Relaxed structures: Fm-3m SrTe(100) on P4/nmm BaHfN2(001)

4 cells of SrTe(100) on 5 of BaHfN2(001), with [01-1] along [120]; the film is strained by −2.4% and −2.4% in the plane and +0.8% along its normal. The learned potential PET-MAD placed the film on the substrate, for up to three pairs of terminations. DFT then relaxed up to 6 Å on each side of the interface, with the rest of the substrate held and the rest of the film rigid, and the same atoms of each slab alone.

The interface (30 Ba, 30 Hf, 60 N, 24 Sr and 24 Te atoms), relaxed in r2SCAN+rVV10:
168
Lattice="4.1228 8.2456 0 -8.2456 4.1228 0 0 0 57.6" pbc="T T F"
Ba 0.004 2.057 7.228
Ba -4.119 6.18 7.228
Ba 0.004 6.18 7.228
Ba -4.119 10.303 7.228
Ba 0.004 10.303 7.228
N -6.191 4.116 7.576
N -2.068 4.116 7.576
N 2.055 4.116 7.576
N -2.068 8.239 7.576
N 2.055 8.239 7.576
Hf -6.185 4.12 9.54
Hf -2.062 4.12 9.54
Hf 2.061 4.12 9.54
Hf -2.062 8.243 9.54
Hf 2.061 8.243 9.54
N -2.06 2.059 10.262
N -4.123 4.122 10.261
N 0 4.122 10.261
N -6.183 6.182 10.262
N -2.06 6.182 10.262
N 2.063 6.182 10.262
N -4.123 8.244 10.261
N 0 8.244 10.261
N 4.123 8.244 10.261
N -2.06 10.305 10.262
Hf -4.122 2.061 10.972
Hf 0.001 2.061 10.972
Hf -4.122 6.184 10.972
Hf 0.001 6.184 10.972
Hf -4.122 10.306 10.972
N -4.123 2.061 12.951
N 0 2.061 12.951
N -4.123 6.184 12.951
N 0 6.184 12.951
N -4.123 10.307 12.951
Ba -6.184 4.123 13.168
Ba -2.061 4.123 13.168
Ba 2.061 4.123 13.168
Ba -2.061 8.246 13.168
Ba 2.061 8.246 13.168
Ba -4.123 2.061 15.7
Ba 0 2.061 15.7
Ba -4.123 6.184 15.7
Ba 0 6.184 15.7
Ba -4.123 10.307 15.7
N -6.184 4.123 15.918
N -2.061 4.123 15.918
N 2.061 4.123 15.918
N -2.061 8.246 15.918
N 2.061 8.246 15.918
Hf -6.184 4.123 17.897
Hf -2.061 4.123 17.897
Hf 2.061 4.123 17.897
Hf -2.061 8.246 17.897
Hf 2.061 8.246 17.897
N 0 0 18.612
N -2.061 2.061 18.612
N -4.123 4.123 18.612
N 0 4.123 18.612
N -6.184 6.184 18.612
N -2.061 6.184 18.612
N 2.061 6.184 18.612
N -4.123 8.246 18.612
N 0 8.246 18.612
N -2.061 10.307 18.612
Hf -4.123 2.061 19.327
Hf 0 2.061 19.327
Hf -4.123 6.184 19.327
Hf 0 6.184 19.327
Hf -4.123 10.307 19.327
N -4.123 2.061 21.306
N 0 2.061 21.306
N -4.123 6.184 21.306
N 0 6.184 21.306
N -4.123 10.307 21.306
Ba -6.184 4.123 21.524
Ba -2.061 4.123 21.524
Ba 2.061 4.123 21.524
Ba -2.061 8.246 21.524
Ba 2.061 8.246 21.524
Ba -4.123 2.061 24.056
Ba 0 2.061 24.056
Ba -4.123 6.184 24.056
Ba 0 6.184 24.056
Ba -4.123 10.307 24.056
N -6.184 4.123 24.273
N -2.061 4.123 24.273
N 2.061 4.123 24.273
N -2.061 8.246 24.273
N 2.061 8.246 24.273
Hf 2.06 8.245 26.249
Hf -6.187 4.107 26.251
Hf -2.046 4.12 26.251
Hf 2.044 4.128 26.251
Hf -2.057 8.263 26.251
N -4.114 4.111 26.931
N -6.197 6.177 26.926
N -2.049 6.195 26.93
N -4.131 8.26 26.925
N -2.045 2.058 26.961
N -0.001 4.124 27.045
N 2.042 6.189 26.968
N 0.004 8.264 26.97
N -2.06 10.308 27.044
N -4.128 12.351 26.96
Hf -4.125 6.187 27.613
Hf 0.009 2.027 27.699
Hf -4.088 2.073 27.707
Hf -0.013 6.218 27.708
Hf -4.156 10.297 27.701
N -4.126 6.199 29.558
N 0.086 1.978 29.668
N -4.03 2.164 29.678
N -0.095 6.267 29.68
N -4.197 10.227 29.671
Ba -6.053 4.046 29.924
Ba 1.985 3.973 29.925
Ba -2.003 4.25 29.921
Ba -2.212 8.3 29.922
Ba 2.064 8.234 29.964
Te -4.121 6.12 33.283
Te 0.005 4.061 33.391
Te -2.06 10.245 33.392
Sr -3.145 2.978 33.473
Sr -7.261 5.145 33.508
Sr -0.973 7.097 33.469
Te 2.067 8.184 33.536
Sr -5.096 9.264 33.504
Sr -4.118 6.122 36.746
Te -3.092 3.034 36.802
Sr 0 4.064 36.779
Te -7.21 5.096 36.813
Te -1.031 7.153 36.8
Sr 2.062 8.186 36.837
Te -5.149 9.213 36.811
Sr -2.057 10.245 36.779
Sr -3.09 3.032 40.152
Te 0.003 4.062 40.152
Sr -7.212 5.093 40.152
Te -4.12 6.124 40.152
Sr -1.028 7.154 40.152
Te 2.064 8.185 40.152
Sr -5.151 9.216 40.152
Te -2.059 10.246 40.152
Te -3.09 3.032 43.52
Sr 0.003 4.062 43.52
Te -7.212 5.093 43.52
Sr -4.12 6.124 43.52
Te -1.028 7.154 43.52
Sr 2.064 8.185 43.52
Te -5.151 9.216 43.52
Sr -2.059 10.246 43.52
Te 0.005 4.067 46.844
Te -4.118 6.129 46.844
Te 2.066 8.19 46.844
Te -2.057 10.252 46.844
Sr -3.086 3.034 46.89
Sr -7.209 5.096 46.89
Sr -1.025 7.157 46.89
Sr -5.147 9.218 46.89
Sr 0.005 4.063 50.119
Sr -4.118 6.124 50.119
Sr 2.066 8.186 50.119
Sr -2.057 10.247 50.119
Te -3.089 3.035 50.258
Te -7.211 5.096 50.258
Te -1.027 7.157 50.258
Te -5.15 9.219 50.258

The strained slab of Fm-3m SrTe(100) alone (24 Sr and 24 Te atoms), relaxed in r2SCAN+rVV10:
48
Lattice="4.1228 8.2456 0 -8.2456 4.1228 0 0 0 30.24" pbc="T T F"
Te -0.003 4.067 6.698
Te -4.127 6.128 6.7
Te 2.058 8.19 6.699
Te -2.065 10.253 6.7
Sr -3.095 3.034 6.838
Sr -7.215 5.097 6.837
Sr -1.033 7.158 6.838
Sr -5.155 9.219 6.837
Te -3.095 3.038 10.111
Sr -0.002 4.066 10.062
Te -7.218 5.101 10.111
Sr -4.125 6.128 10.064
Te -1.034 7.161 10.111
Sr 2.06 8.19 10.064
Te -5.157 9.223 10.111
Sr -2.064 10.251 10.064
Sr -3.095 3.036 13.437
Te -0.003 4.066 13.437
Sr -7.218 5.097 13.437
Te -4.126 6.128 13.437
Sr -1.034 7.158 13.437
Te 2.058 8.189 13.437
Sr -5.157 9.22 13.437
Te -2.065 10.25 13.437
Te -3.095 3.036 16.805
Sr -0.003 4.066 16.805
Te -7.218 5.097 16.805
Sr -4.126 6.128 16.805
Te -1.034 7.158 16.805
Sr 2.058 8.189 16.805
Te -5.157 9.22 16.805
Sr -2.065 10.25 16.805
Te -0.001 4.071 20.129
Te -4.124 6.133 20.129
Te 2.06 8.194 20.129
Te -2.063 10.256 20.129
Sr -3.092 3.038 20.175
Sr -7.215 5.099 20.175
Sr -1.03 7.161 20.175
Sr -5.153 9.222 20.175
Sr -0.001 4.067 23.404
Sr -4.124 6.128 23.404
Sr 2.06 8.19 23.404
Sr -2.062 10.251 23.404
Te -3.094 3.039 23.542
Te -7.217 5.1 23.542
Te -1.033 7.161 23.542
Te -5.156 9.223 23.542
